Relaxed structures: R-3 MnTiO3(01-12) on P41212 MgAs4(100)

3 cells of MnTiO3(01-12) on 1 of MgAs4(100), with [01-1-1] along [010]; the film is strained by +3.3% and −2.9% in the plane and −0.2% along its normal. The learned potential PET-MAD placed the film on the substrate, for up to three pairs of terminations. DFT then relaxed up to 6 Å on each side of the interface, with the rest of the substrate held and the rest of the film rigid, and the same atoms of each slab alone.

The interface (72 As, 18 Mg, 30 Mn, 90 O and 30 Ti atoms), relaxed in r2SCAN+rVV10:
240
Lattice="5.4005 0 0 0 15.8457 0 0 0 57.6" pbc="T T F"
As 3.163 13.802 7.174
Mg 1.707 11.593 7.378
As 2.862 9.39 7.894
As 0.354 0.22 8.418
As 4.816 12.487 8.378
As 2.418 14.98 9.18
Mg 1.173 8.073 9.438
As 5.264 2.165 9.546
As 3.48 10.894 9.719
As 4.889 5.956 9.859
As 0.485 13.808 10.159
As 1.848 3.292 10.401
As 0.074 10.016 10.796
As 3.167 7.163 11.068
Mg 4.325 0.043 11.15
As 0.377 4.742 11.763
Mg 1.678 11.896 11.786
As 2.805 1.98 12.204
As 4.465 8.673 12.512
As 3.265 13.885 12.657
As 2.162 5.942 12.9
As 0.946 0.746 13.137
As 2.577 9.904 13.314
As 5.04 12.63 13.722
Mg 3.766 3.961 13.842
Mg 1.066 7.923 14.41
As 2.34 15.1 14.531
As 5.277 1.98 14.938
As 3.646 11.138 15.116
As 4.862 5.942 15.353
As 0.538 13.865 15.6
As 1.754 3.215 15.837
As 0.124 9.903 16.015
As 3.061 7.177 16.422
Mg 4.334 0 16.543
Mg 1.634 11.884 17.111
As 0.361 4.708 17.231
As 2.824 1.981 17.639
As 4.455 8.669 17.816
As 3.238 13.865 18.053
As 2.162 5.942 18.3
As 0.946 0.746 18.537
As 2.577 9.904 18.715
As 5.04 12.63 19.123
Mg 3.766 3.961 19.243
Mg 1.066 7.923 19.811
As 2.34 15.1 19.931
As 5.277 1.98 20.339
As 3.646 11.138 20.516
As 4.862 5.942 20.753
As 0.538 13.865 21.001
As 1.754 3.215 21.238
As 0.124 9.903 21.415
As 3.061 7.177 21.823
Mg 4.334 0 21.943
Mg 1.634 11.884 22.511
As 0.361 4.708 22.631
As 2.824 1.981 23.039
As 4.455 8.669 23.217
As 3.238 13.865 23.454
As 2.162 5.942 23.701
As 0.946 0.746 23.938
As 2.577 9.904 24.115
As 5.04 12.63 24.523
Mg 3.766 3.961 24.643
Mg 1.066 7.923 25.211
As 2.34 15.1 25.332
As 5.277 1.98 25.739
As 3.646 11.138 25.917
As 4.832 5.983 26.276
As 0.568 13.852 26.389
As 1.754 3.203 26.601
As 0.02 9.839 26.87
Mg 4.422 0.008 27.247
As 3.013 7.171 27.438
Mg 1.692 11.8 27.741
As 0.449 4.711 28.069
As 2.815 1.861 28.294
As 3.329 13.942 28.669
As 4.333 8.767 28.82
As 2.127 5.934 29.339
As 0.9 0.814 29.371
As 2.25 9.911 29.551
Mg 3.817 3.83 29.66
As 4.827 12.362 29.713
As 2.448 15.119 30.591
As 0.005 2.277 31.09
As 3.048 11.489 31.208
As 1.131 13.164 31.346
Mg 4.951 0.258 32.554
Mn 0.54 3.196 33.449
O 1.319 5.028 33.396
O 1.25 10.165 33.446
O 3.818 14.668 33.524
O 3.941 3.957 33.576
O 3.903 9.201 33.58
O 1.068 15.46 33.562
Mn 0.404 8.36 33.741
Mn 0.371 13.483 33.796
Ti 2.933 10.692 33.865
Ti 2.966 5.458 33.997
Ti 2.708 0.176 34.17
O 4.35 1.33 34.309
O 4.428 6.731 34.387
O 4.412 12.007 34.453
O 1.914 1.992 34.554
O 1.925 7.261 34.612
O 1.916 12.486 34.661
Ti 3.433 2.908 35.212
Mn 0.477 5.62 35.323
Ti 3.36 8.202 35.297
Ti 3.365 13.386 35.336
Mn 0.5 10.865 35.364
Mn 0.269 0.336 35.53
O 2.679 4.678 35.676
O 2.659 9.97 35.678
O 5.302 3.629 35.81
O 5.284 8.927 35.843
O 2.583 15.217 35.784
O 5.219 14.197 35.855
O 3.488 2.217 36.985
O 3.461 7.514 37.055
O 3.432 12.771 37.075
O 0.704 1.211 37.297
O 0.687 6.473 37.264
O 0.68 11.763 37.275
Ti 5.356 2.974 37.527
Mn 2.675 5.605 37.524
Ti 5.359 8.214 37.545
Mn 2.672 10.842 37.525
Mn 2.684 0.356 37.581
Ti 5.363 13.489 37.578
O 1.335 3.976 38.295
O 1.324 9.253 38.304
O 1.318 14.532 38.309
O 4.23 4.52 38.361
O 4.23 9.808 38.385
O 4.224 15.096 38.379
Ti 0.175 0.313 39.099
Mn 2.875 2.881 39.137
Ti 0.175 5.595 39.099
Mn 2.875 8.163 39.137
Ti 0.175 10.877 39.099
Mn 2.875 13.445 39.137
O 4.807 2.045 39.367
O 4.807 7.327 39.367
O 4.807 12.609 39.367
O 2.101 0.957 39.563
O 2.101 6.239 39.563
O 2.101 11.521 39.563
O 0.319 4.882 40.834
O 0.319 10.164 40.834
O 0.319 15.446 40.834
O 3.011 3.793 41.032
O 3.011 9.075 41.032
O 3.011 14.357 41.032
Ti 2.244 0.247 41.298
Mn 4.945 2.959 41.261
Ti 2.244 5.529 41.298
Mn 4.945 8.241 41.261
Ti 2.244 10.811 41.298
Mn 4.945 13.523 41.261
O 3.611 1.264 42.029
O 3.611 6.546 42.029
O 3.611 11.828 42.029
O 1.092 1.934 42.112
O 1.092 7.216 42.112
O 1.092 12.498 42.112
Ti 2.456 2.954 42.844
Ti 2.456 8.236 42.844
Ti 2.456 13.517 42.844
Mn 5.157 0.24 42.882
Mn 5.157 5.522 42.882
Mn 5.157 10.804 42.882
O 1.688 4.686 43.112
O 1.688 9.968 43.112
O 1.688 15.25 43.112
O 4.383 3.598 43.308
O 4.383 8.88 43.308
O 4.383 14.162 43.308
O 2.601 2.241 44.579
O 2.601 7.523 44.579
O 2.601 12.805 44.579
O 5.293 1.152 44.777
O 5.293 6.434 44.777
O 5.293 11.716 44.777
Mn 1.826 0.318 45.006
Ti 4.526 2.888 45.043
Mn 1.826 5.6 45.006
Ti 4.526 8.17 45.043
Mn 1.826 10.882 45.006
Ti 4.526 13.452 45.043
O 0.492 3.905 45.774
O 0.492 9.187 45.774
O 0.492 14.469 45.774
O 3.373 4.575 45.857
O 3.373 9.857 45.857
O 3.373 15.139 45.857
Mn 2.075 2.913 46.534
Mn 2.075 8.195 46.534
Mn 2.075 13.477 46.534
Ti 4.746 0.283 46.563
Ti 4.746 5.565 46.563
Ti 4.746 10.846 46.563
O 4.005 2.027 46.854
O 4.005 7.309 46.854
O 4.005 12.591 46.854
O 1.298 1.014 47.001
O 1.298 6.296 47.001
O 1.298 11.578 47.001
O 4.869 4.835 48.243
O 4.869 10.117 48.243
O 4.869 15.399 48.243
O 2.1 3.822 48.334
O 2.1 9.104 48.334
O 2.1 14.386 48.334
Mn 4.241 2.875 48.718
Mn 4.241 8.157 48.718
Mn 4.241 13.439 48.718
Ti 1.401 0.408 48.756
Ti 1.401 5.69 48.756
Ti 1.401 10.972 48.756
O 2.856 1.294 49.471
O 2.856 6.576 49.471
O 2.856 11.858 49.471
O 0.315 1.793 49.599
O 0.315 7.075 49.599
O 0.315 12.357 49.599
Ti 1.828 3.15 50.027
Ti 1.828 8.432 50.027
Ti 1.828 13.714 50.027
Mn 4.38 0.127 50.143
Mn 4.38 5.409 50.143
Mn 4.38 10.691 50.143
O 3.464 3.674 50.548
O 0.84 4.596 50.453
O 3.464 8.956 50.548
O 0.84 9.878 50.453
O 3.464 14.238 50.548
O 0.84 15.159 50.453

The strained slab of R-3 MnTiO3(01-12) alone (30 Mn, 90 O and 30 Ti atoms), relaxed in r2SCAN+rVV10:
150
Lattice="5.4005 0 0 0 15.8457 0 0 0 30.24" pbc="T T F"
O 1.274 4.911 6.497
O 1.273 10.193 6.497
O 1.274 15.474 6.497
O 3.892 3.921 6.65
O 3.891 9.203 6.65
O 3.892 14.485 6.65
Mn 0.402 3.136 6.876
Mn 0.401 8.418 6.876
Mn 0.401 13.7 6.876
Ti 2.919 0.109 7.077
Ti 2.92 5.391 7.078
Ti 2.919 10.673 7.078
O 4.394 1.421 7.474
O 4.394 6.704 7.474
O 4.394 11.986 7.474
O 1.893 1.961 7.658
O 1.892 7.243 7.659
O 1.892 12.524 7.659
Ti 3.362 2.851 8.344
Ti 3.361 8.133 8.345
Ti 3.361 13.415 8.345
Mn 0.459 0.36 8.422
Mn 0.459 5.642 8.422
Mn 0.458 10.923 8.422
O 2.646 4.673 8.77
O 2.646 9.955 8.77
O 2.646 15.237 8.77
O 5.274 3.668 8.901
O 5.273 8.95 8.901
O 5.273 14.232 8.901
O 3.458 2.233 10.109
O 3.458 7.515 10.109
O 3.458 12.797 10.109
O 0.698 1.222 10.319
O 0.697 6.504 10.319
O 0.697 11.786 10.319
Mn 2.688 0.328 10.597
Ti 5.371 2.963 10.609
Mn 2.688 5.609 10.597
Ti 5.37 8.245 10.609
Mn 2.688 10.891 10.597
Ti 5.37 13.527 10.609
O 1.336 3.995 11.351
O 4.24 4.545 11.428
O 1.336 9.276 11.351
O 4.24 9.827 11.428
O 1.336 14.558 11.351
O 4.24 15.109 11.428
Ti 0.189 0.338 12.135
Ti 0.189 5.62 12.135
Ti 0.189 10.902 12.135
Mn 2.889 2.907 12.172
Mn 2.889 8.188 12.172
Mn 2.889 13.47 12.172
O 4.82 2.071 12.403
O 4.82 7.353 12.403
O 4.82 12.635 12.403
O 2.115 0.983 12.598
O 2.115 6.265 12.598
O 2.115 11.547 12.598
O 0.333 4.908 13.869
O 0.333 10.19 13.869
O 0.333 15.472 13.869
O 3.025 3.819 14.067
O 3.025 9.101 14.067
O 3.025 14.383 14.067
Ti 2.258 0.273 14.334
Mn 4.959 2.985 14.297
Ti 2.258 5.555 14.334
Mn 4.959 8.267 14.297
Ti 2.258 10.836 14.334
Mn 4.959 13.549 14.297
O 3.625 1.289 15.064
O 1.105 1.959 15.147
O 3.625 6.571 15.064
O 1.105 7.241 15.147
O 3.625 11.853 15.064
O 1.105 12.523 15.147
Mn 5.171 0.266 15.917
Ti 2.47 2.979 15.88
Mn 5.171 5.548 15.917
Ti 2.47 8.261 15.88
Mn 5.171 10.829 15.917
Ti 2.47 13.543 15.88
O 1.701 4.712 16.148
O 1.701 9.994 16.148
O 1.701 15.276 16.148
O 4.396 3.624 16.343
O 4.396 8.906 16.343
O 4.396 14.188 16.343
O 2.615 2.267 17.614
O 2.615 7.549 17.614
O 2.615 12.831 17.614
O 5.307 1.178 17.812
O 5.307 6.46 17.812
O 5.307 11.742 17.812
Mn 1.84 0.344 18.042
Mn 1.84 5.626 18.042
Mn 1.84 10.908 18.042
Ti 4.54 2.914 18.079
Ti 4.54 8.195 18.079
Ti 4.54 13.477 18.079
O 0.506 3.93 18.81
O 0.506 9.212 18.81
O 0.506 14.494 18.81
O 3.387 4.6 18.893
O 3.387 9.882 18.893
O 3.387 15.164 18.893
Ti 4.76 0.308 19.598
Mn 2.089 2.938 19.569
Ti 4.76 5.59 19.598
Mn 2.089 8.22 19.569
Ti 4.76 10.872 19.598
Mn 2.089 13.502 19.569
O 4.018 2.053 19.889
O 4.018 7.334 19.889
O 4.018 12.616 19.889
O 1.312 1.039 20.036
O 1.312 6.321 20.036
O 1.312 11.603 20.036
O 4.883 4.861 21.278
O 4.883 10.143 21.278
O 4.883 15.424 21.278
O 2.114 3.847 21.369
O 2.114 9.129 21.369
O 2.114 14.411 21.369
Ti 1.415 0.434 21.791
Mn 4.255 2.9 21.753
Ti 1.415 5.716 21.791
Mn 4.255 8.182 21.753
Ti 1.415 10.998 21.791
Mn 4.255 13.464 21.753
O 2.87 1.319 22.506
O 2.87 6.601 22.506
O 2.87 11.883 22.506
O 0.329 1.818 22.634
O 0.329 7.1 22.634
O 0.329 12.382 22.634
Ti 1.842 3.176 23.062
Ti 1.842 8.458 23.062
Ti 1.842 13.74 23.062
Mn 4.394 0.153 23.178
Mn 4.394 5.435 23.178
Mn 4.394 10.717 23.178
O 0.854 4.621 23.488
O 0.854 9.903 23.488
O 0.854 15.185 23.488
O 3.478 3.699 23.584
O 3.478 8.981 23.584
O 3.478 14.263 23.584
